Relaxed structures: Fm-3m VN(100) on P4/mmm Ba2Nb5O9(001)

2 cells of VN(100) on 1 of Ba2Nb5O9(001), with [010] along [100]; the film is strained by +1.7% and +1.7% in the plane and −0.7% along its normal. The learned potential PET-MAD placed the film on the substrate, for up to three pairs of terminations. DFT then relaxed up to 6 Å on each side of the interface, with the rest of the substrate held and the rest of the film rigid, and the same atoms of each slab alone.

The interface (2 Ba, 12 N, 5 Nb, 9 O and 12 V atoms), relaxed in r2SCAN+rVV10:
40
Lattice="4.1681 0 0 0 4.1681 0 0 0 35.84" pbc="T T F"
O 2.078 2.077 6.691
Ba 0.007 4.166 6.823
Nb 2.084 2.082 8.669
O 4.167 2.082 8.652
O 2.086 4.165 8.652
O 2.082 2.081 10.643
Ba 0.001 4.167 10.792
O 2.085 0 12.665
O 0.001 2.083 12.665
Nb 2.085 2.083 12.794
Nb 0 2.082 14.785
Nb 2.083 4.166 14.785
O 4.168 4.167 14.769
Nb 2.085 2.084 16.777
O 2.093 0 16.877
O 0 2.093 16.877
N 2.072 2.072 18.919
N 0.029 0.027 18.955
V 4.109 2.182 19.042
V 2.182 4.11 19.043
N 2.052 0.1 20.976
N 0.098 2.053 20.973
V 2.235 2.237 20.962
V 4.077 4.08 20.961
N 0.09 0.092 22.995
N 2.07 2.073 22.973
V 4.099 2.231 22.972
V 2.232 4.098 22.979
V 0.037 0.046 24.978
N 2.121 0.046 24.978
N 0.037 2.13 24.978
V 2.121 2.13 24.978
N 0.047 0.046 27.002
N 2.131 2.13 27.002
V 2.131 0.046 27.089
V 0.047 2.13 27.089
V 0.038 0.047 28.888
V 2.122 2.131 28.888
N 2.127 0.048 29.118
N 0.043 2.132 29.118

The strained slab of Fm-3m VN(100) alone (12 N and 12 V atoms), relaxed in r2SCAN+rVV10:
24
Lattice="4.1681 0 0 0 4.1681 0 0 0 24" pbc="T T F"
N 0.068 0.039 6.863
N 2.152 2.123 6.864
V 0.01 2.18 7.103
V 2.209 4.15 7.102
N 2.081 0.109 8.972
N 0.138 2.051 8.971
V 2.265 2.236 8.96
V 4.123 4.093 8.959
N 0.12 0.089 10.976
N 2.101 2.072 10.976
V 4.129 2.23 10.998
V 2.261 4.099 11
V 0.064 0.038 12.98
N 2.148 0.038 12.98
N 0.064 2.122 12.98
V 2.148 2.122 12.98
N 0.074 0.038 15.004
N 2.158 2.123 15.004
V 2.159 0.038 15.091
V 0.074 2.122 15.091
V 0.066 0.039 16.89
V 2.15 2.123 16.89
N 2.154 0.04 17.12
N 0.07 2.124 17.12

The interface (2 Ba, 12 N, 5 Nb, 9 O and 12 V atoms), relaxed in r2SCAN+rVV10:
40
Lattice="4.1681 0 0 0 4.1681 0 0 0 35.84" pbc="T T F"
O 2.082 0.002 6.546
O 0.001 2.089 6.548
Nb 2.091 2.091 6.663
Nb 0.001 2.083 8.603
Nb 2.087 4.161 8.604
O 0.002 4.167 8.71
Nb 2.086 2.085 10.662
O 2.084 0 10.774
O 0 2.084 10.774
Ba 4.159 0.011 12.727
O 2.087 2.084 12.765
O 2.065 0.007 14.746
O 4.164 2.106 14.746
Nb 2.06 2.111 14.786
Ba 4.101 0.073 16.748
O 2.12 2.049 16.675
N 0.313 1.724 19.458
N 2.435 3.847 19.46
V 2.328 1.831 19.738
V 0.413 3.745 19.819
N 2.485 1.676 21.618
V 0.432 1.819 21.6
V 2.342 3.729 21.602
N 0.281 3.88 21.661
N 0.287 1.7 23.63
N 2.462 3.876 23.631
V 2.319 1.843 23.656
V 0.437 3.727 23.685
V 0.332 1.741 25.645
N 2.416 1.741 25.645
N 0.332 3.825 25.645
V 2.416 3.825 25.645
N 0.342 1.741 27.668
N 2.426 3.825 27.668
V 2.426 1.741 27.755
V 0.342 3.825 27.755
V 0.333 1.742 29.554
V 2.417 3.826 29.554
N 2.422 1.743 29.784
N 0.338 3.827 29.784
